Relaxed structures from a DFT study of Se on N's site at the I1 stacking fault on (0001) in GaN (P63mc)

They can include metastable forms and reference structures, such as a clean host or a free molecule. Learned potentials proposed many of the starting structures, and made any amorphous part.

A guest at one site (Ga108N107Se, charge +1), relaxed in r2SCAN:
216
Lattice="9.551 -5.5143 0 0 11.0286 0 -1.5918 0.9191 23.3344" pbc="T T T"
N 4.775 -2.757 1.931
N 7.889 -2.765 1.946
N 3.225 -0.057 1.946
N 6.382 -0.009 1.949
N 4.845 2.749 1.946
Se 1.592 2.757 1.903
N 7.959 2.757 1.931
N 6.352 5.506 1.949
N -0.029 5.579 1.946
N 3.212 5.579 1.946
N 1.592 8.289 1.949
N -0.042 10.972 1.946
Ga 4.818 -0.96 2.596
Ga 1.592 -0.91 2.603
Ga 7.967 -0.924 2.603
Ga 6.424 1.821 2.596
Ga 4.767 4.591 2.603
Ga 7.916 4.555 2.596
Ga 6.311 7.336 2.596
Ga -0.014 7.41 2.596
Ga 3.197 7.41 2.596
Ga 9.264 -3.842 2.716
Ga 3.47 1.673 2.716
Ga 1.592 4.926 2.716
N 4.782 -0.924 4.549
N 6.375 1.835 4.549
N 7.953 4.59 4.549
N 6.36 7.349 4.549
N -0.001 7.36 4.549
N 3.185 7.361 4.549
N 1.592 -0.913 4.553
N 7.964 -0.922 4.553
N -0.037 1.817 4.606
N 3.22 1.817 4.606
N 1.592 4.638 4.606
N 4.77 4.592 4.553
Ga 4.775 -2.757 5.208
Ga 7.931 -2.747 5.232
Ga 3.189 -0.029 5.232
Ga 6.368 -0.001 5.201
Ga 1.592 2.757 5.177
Ga 4.803 2.767 5.232
Ga 7.959 2.757 5.208
Ga -0.023 5.533 5.232
Ga 3.206 5.533 5.232
Ga 6.366 5.514 5.201
Ga 1.592 8.273 5.201
Ga -0.005 11 5.232
N 6.366 0 7.146
N 1.592 2.757 7.126
N 6.368 5.515 7.146
N 1.592 8.27 7.147
N 4.775 -2.757 7.15
N 7.952 -2.753 7.164
N 3.184 -0.008 7.164
N 4.783 2.761 7.164
N 7.959 2.757 7.15
N -0.007 5.519 7.164
N 3.19 5.519 7.164
N 0 11.02 7.164
Ga 4.78 -0.921 7.801
Ga 7.954 -0.916 7.806
Ga 0.001 1.839 7.789
Ga 3.182 1.839 7.788
Ga 6.371 1.835 7.801
Ga 1.592 4.594 7.789
Ga 4.781 4.599 7.806
Ga 7.954 4.593 7.801
Ga 6.363 7.35 7.801
Ga 0 7.357 7.801
Ga 3.183 7.357 7.801
Ga 1.592 10.103 7.806
N 4.777 -0.919 9.743
N 7.958 -0.918 9.746
N 0.001 1.839 9.734
N 3.182 1.839 9.734
N 6.368 1.836 9.743
N 1.592 4.594 9.734
N 4.777 4.596 9.745
N 7.957 4.595 9.743
N 0.001 7.354 9.743
N 3.183 7.354 9.743
N 6.366 7.351 9.743
N 1.591 10.108 9.745
Ga 4.776 -2.757 10.382
Ga 7.96 -2.758 10.378
Ga -0.001 0.001 10.378
Ga 3.184 0.001 10.377
Ga 6.367 0 10.385
Ga 1.591 2.757 10.377
Ga 4.774 2.756 10.377
Ga 7.959 2.757 10.382
Ga 0.001 5.514 10.378
Ga 3.182 5.514 10.378
Ga 6.367 5.514 10.384
Ga 1.592 8.271 10.384
N 4.776 -2.757 12.328
N 7.96 -2.758 12.327
N -0.001 0.001 12.326
N 3.183 0.001 12.325
N 6.368 0 12.331
N 1.591 2.757 12.325
N 4.774 2.757 12.325
N 7.959 2.757 12.328
N 0.001 5.514 12.327
N 3.182 5.514 12.326
N 6.368 5.514 12.329
N 1.592 8.271 12.329
Ga 7.959 -4.595 12.967
Ga 3.184 -1.837 12.965
Ga 6.368 -1.839 12.967
Ga 1.592 0.92 12.965
Ga 4.775 0.919 12.964
Ga 7.96 0.919 12.967
Ga 0 3.676 12.967
Ga 3.183 3.676 12.965
Ga 6.366 3.675 12.965
Ga 1.591 6.433 12.967
Ga 4.775 6.433 12.964
Ga 0 9.191 12.964
N 7.958 -4.595 14.917
N 3.184 -1.838 14.913
N 6.367 -1.839 14.917
N 1.593 0.919 14.915
N 4.775 0.919 14.912
N 7.96 0.92 14.917
N 0 3.676 14.918
N 3.184 3.675 14.915
N 6.367 3.676 14.913
N 1.591 6.434 14.917
N 4.775 6.433 14.912
N 0 9.19 14.912
Ga 7.959 -2.757 15.55
Ga 3.186 -0.001 15.546
Ga 6.366 0.001 15.543
Ga 1.592 2.757 15.549
Ga 4.777 2.756 15.546
Ga 7.959 2.76 15.546
Ga 0 5.514 15.55
Ga 3.185 5.515 15.543
Ga 6.365 5.513 15.545
Ga 1.591 8.274 15.545
Ga 4.773 8.27 15.546
Ga 0 11.027 15.543
N 7.957 -2.758 17.507
N 3.188 -0.002 17.497
N 6.363 0.002 17.493
N 1.593 2.756 17.506
N 4.78 2.755 17.497
N 7.959 2.762 17.497
N 0 5.516 17.507
N 3.187 5.516 17.493
N 6.363 5.512 17.497
N 1.592 8.276 17.497
N 4.771 8.269 17.497
N 0 11.024 17.493
Ga 3.183 -1.838 18.133
Ga 6.357 -1.833 18.118
Ga 1.593 0.908 18.118
Ga 4.775 0.919 18.133
Ga 7.95 0.925 18.118
Ga 0 3.676 18.129
Ga 3.193 3.681 18.118
Ga 6.367 3.676 18.133
Ga 1.601 6.44 18.118
Ga 4.776 6.433 18.133
Ga 7.958 6.422 18.118
Ga 0 9.19 18.133
N 3.183 -1.838 20.09
N 6.348 -1.83 20.071
N 1.594 0.898 20.071
N 4.776 0.919 20.091
N 7.942 0.932 20.071
N 0 3.676 20.105
N 3.203 3.684 20.071
N 6.367 3.676 20.09
N 1.608 6.446 20.071
N 4.774 6.433 20.091
N 7.956 6.412 20.071
N 0 9.191 20.091
Ga 7.918 -2.781 20.652
Ga 0 0 20.722
Ga 3.189 -0.004 20.722
Ga 6.367 0 20.722
Ga 1.632 2.734 20.652
Ga 4.782 2.754 20.722
Ga 7.958 2.764 20.722
Ga 3.184 5.515 20.722
Ga 6.361 5.51 20.722
Ga 0 5.561 20.652
Ga 1.593 8.279 20.722
Ga 4.768 8.269 20.722
N 7.915 -2.782 22.607
N 1.635 2.732 22.607
N 0 5.565 22.607
N 0 0.011 22.689
N 3.191 -0.001 22.681
N 6.376 -0.005 22.689
N 4.78 2.751 22.681
N 7.962 2.765 22.681
N 3.174 5.509 22.689
N 6.359 5.513 22.681
N 1.589 8.279 22.681
N 4.77 8.265 22.681
Ga 0 3.676 22.896
Ga 3.183 -1.838 23.31
Ga 6.358 -1.845 23.313
Ga 1.602 0.915 23.313
Ga 4.782 0.915 23.322
Ga 3.192 3.669 23.313
Ga 6.367 3.676 23.31
Ga -1.591 6.444 23.313
Ga 1.59 6.444 23.313
Ga 4.769 6.43 23.322
Ga 7.949 6.429 23.313
Ga 0 9.198 23.322

A guest at one site (Ga108N107Se, charge +1), relaxed in r2SCAN:
216
Lattice="9.551 -5.5143 0 0 11.0286 0 -1.5918 0.9191 23.3344" pbc="T T T"
Ga 7.902 -2.74 0.004
Ga 0.008 0.005 0.01
Ga 6.359 0.005 0.01
Ga 9.508 0.041 0.004
Ga 8.015 2.774 0.004
Ga 3.183 5.505 0.01
Ga 6.41 5.555 0.004
Ga 1.578 8.214 0.004
Ga 4.789 8.214 0.004
Ga 3.183 -0.331 0.123
Ga 1.305 2.923 0.123
Ga 5.062 2.923 0.123
N 7.951 -2.754 1.956
N 0.005 0.003 1.96
N 3.183 -0.042 2.013
N 6.362 0.003 1.96
N 1.555 2.778 2.013
N 4.812 2.778 2.013
N 7.966 2.76 1.956
N -0.007 5.519 1.956
N 3.183 5.509 1.96
N 6.373 5.519 1.956
N 1.59 8.263 1.956
N 4.776 8.263 1.956
Ga 6.367 -3.676 2.615
Ga 4.797 -0.938 2.639
Ga 7.958 -0.918 2.609
Ga -0.028 1.828 2.639
Ga 3.183 1.838 2.585
Ga 6.395 1.828 2.639
Ga 1.586 4.624 2.639
Ga 4.781 4.624 2.639
Ga 7.96 4.596 2.609
Ga 0 7.352 2.615
Ga 3.183 7.351 2.609
Ga 1.569 10.091 2.639
N 3.183 1.838 4.533
N 6.367 -3.676 4.557
N 4.782 -0.923 4.571
N 7.96 -0.919 4.554
N -0.007 1.834 4.571
N 6.374 1.834 4.571
N 1.591 4.603 4.571
N 4.775 4.604 4.571
N 7.958 4.595 4.554
N 0 7.352 4.557
N 3.183 7.354 4.554
N 1.585 10.105 4.571
Ga 7.955 -2.754 5.208
Ga 3.183 0.001 5.196
Ga 6.373 -0.003 5.213
Ga 1.592 2.757 5.196
Ga 4.774 2.757 5.196
Ga 7.963 2.76 5.208
Ga -0.005 5.517 5.208
Ga 3.183 5.521 5.213
Ga 6.372 5.517 5.208
Ga 1.592 8.266 5.208
Ga 4.775 8.266 5.208
Ga -0.006 11.026 5.213
N 7.958 -2.756 7.15
N 3.183 0.002 7.14
N 1.593 2.757 7.141
N 4.774 2.757 7.14
N 7.96 2.759 7.15
N -0.002 5.515 7.15
N 6.369 5.515 7.15
N 1.592 8.27 7.15
N 4.775 8.27 7.15
N -0.001 0 7.152
N 6.368 -0.001 7.152
N 3.183 5.516 7.152
Ga 6.367 -3.676 7.791
Ga 1.593 -0.919 7.786
Ga 4.774 -0.919 7.786
Ga 7.959 -0.919 7.793
Ga 0.001 1.84 7.787
Ga 3.183 1.838 7.786
Ga 6.366 1.84 7.786
Ga 1.591 4.594 7.787
Ga 4.776 4.594 7.786
Ga 7.959 4.596 7.793
Ga 0 7.352 7.791
Ga 3.183 7.352 7.793
N 6.368 -3.675 9.736
N 1.592 -0.918 9.732
N 4.774 -0.918 9.732
N 7.959 -0.919 9.737
N 0 1.839 9.734
N 3.183 1.839 9.733
N 6.366 1.839 9.732
N 1.591 4.595 9.734
N 4.775 4.595 9.732
N 7.959 4.596 9.737
N 0 7.352 9.736
N 3.184 7.352 9.737
Ga 4.775 -2.756 10.368
Ga 7.96 -2.757 10.37
Ga 0.001 0 10.369
Ga 3.183 0 10.368
Ga 6.366 0.001 10.366
Ga 1.592 2.757 10.37
Ga 4.775 2.758 10.368
Ga 7.958 2.757 10.368
Ga 0 5.514 10.37
Ga 3.184 5.513 10.369
Ga 6.366 5.514 10.367
Ga 1.591 8.272 10.367
N 4.775 -2.757 12.318
N 7.959 -2.756 12.322
N 0.001 0 12.321
N 3.183 0 12.32
N 6.367 0 12.316
N 1.592 2.757 12.323
N 4.775 2.758 12.32
N 7.959 2.757 12.318
N -0.001 5.514 12.322
N 3.184 5.514 12.321
N 6.366 5.514 12.317
N 1.591 8.272 12.317
Ga 6.365 -1.836 12.953
Ga 1.592 0.919 12.957
Ga 4.777 0.918 12.95
Ga 7.956 0.92 12.953
Ga 0 3.676 12.958
Ga 3.184 3.677 12.957
Ga 6.369 3.678 12.953
Ga 1.592 6.436 12.951
Ga 4.777 6.435 12.953
Ga 7.957 6.432 12.951
Ga 0 9.188 12.953
Ga 3.183 9.188 12.953
N 6.363 -1.835 14.905
N 1.591 0.917 14.914
N 4.779 0.917 14.9
N 7.954 0.921 14.905
N -0.002 3.677 14.914
N 3.185 3.677 14.914
N 6.371 3.679 14.905
N 1.592 6.438 14.901
N 4.779 6.436 14.905
N 7.955 6.431 14.901
N 0 9.186 14.905
N 3.183 9.186 14.905
Ga 4.775 -2.757 15.54
Ga 7.949 -2.762 15.526
Ga 3.192 -0.006 15.526
Ga 6.367 0 15.541
Ga 1.592 2.757 15.537
Ga 4.785 2.753 15.526
Ga 7.959 2.757 15.54
Ga -0.001 5.525 15.526
Ga 3.184 5.525 15.526
Ga 6.367 5.514 15.541
Ga 1.591 8.272 15.541
Ga -0.009 11.022 15.526
N 4.775 -2.757 17.497
N 7.939 -2.765 17.478
N 3.2 -0.013 17.478
N 6.366 0.001 17.498
N 4.795 2.749 17.478
N 1.592 2.757 17.513
N 7.959 2.757 17.497
N -0.003 5.535 17.478
N 3.186 5.535 17.478
N 6.368 5.515 17.498
N 1.591 8.271 17.498
N -0.017 11.016 17.478
Ga 7.958 -4.595 18.13
Ga 6.36 -1.835 18.129
Ga 1.591 0.872 18.059
Ga 4.776 0.919 18.13
Ga 7.953 0.924 18.129
Ga -0.041 3.7 18.059
Ga 3.224 3.7 18.059
Ga 6.374 3.679 18.129
Ga 1.591 6.434 18.13
Ga 4.781 6.438 18.129
Ga -0.001 9.183 18.129
Ga 3.184 9.183 18.129
N 1.591 0.869 20.014
N -0.044 3.701 20.014
N 3.227 3.701 20.014
N 7.968 -4.59 20.096
N 6.362 -1.832 20.088
N 4.766 0.924 20.096
N 7.951 0.92 20.088
N 6.372 3.682 20.088
N 1.591 6.423 20.096
N 4.783 6.435 20.088
N 0.002 9.183 20.088
N 3.181 9.183 20.088
Ga 1.592 2.757 20.304
Ga 4.775 -2.757 20.717
Ga 7.95 -2.75 20.72
Ga 3.182 -0.011 20.72
Ga 6.361 0.004 20.729
Ga 4.784 2.764 20.72
Ga 7.959 2.757 20.717
Ga -0.011 5.518 20.72
Ga 3.194 5.518 20.72
Ga 6.373 5.518 20.729
Ga 1.591 8.264 20.729
Ga 0.001 11.018 20.72
Se 1.591 2.757 22.644
N 4.775 -2.757 22.672
N 7.889 -2.749 22.688
N 3.212 -0.065 22.688
N 6.352 0.009 22.691
N 4.845 2.765 22.688
N 7.959 2.757 22.672
N 6.382 5.523 22.691
N -0.042 5.571 22.688
N 3.225 5.571 22.688
N 1.592 8.254 22.691
N -0.029 10.964 22.688
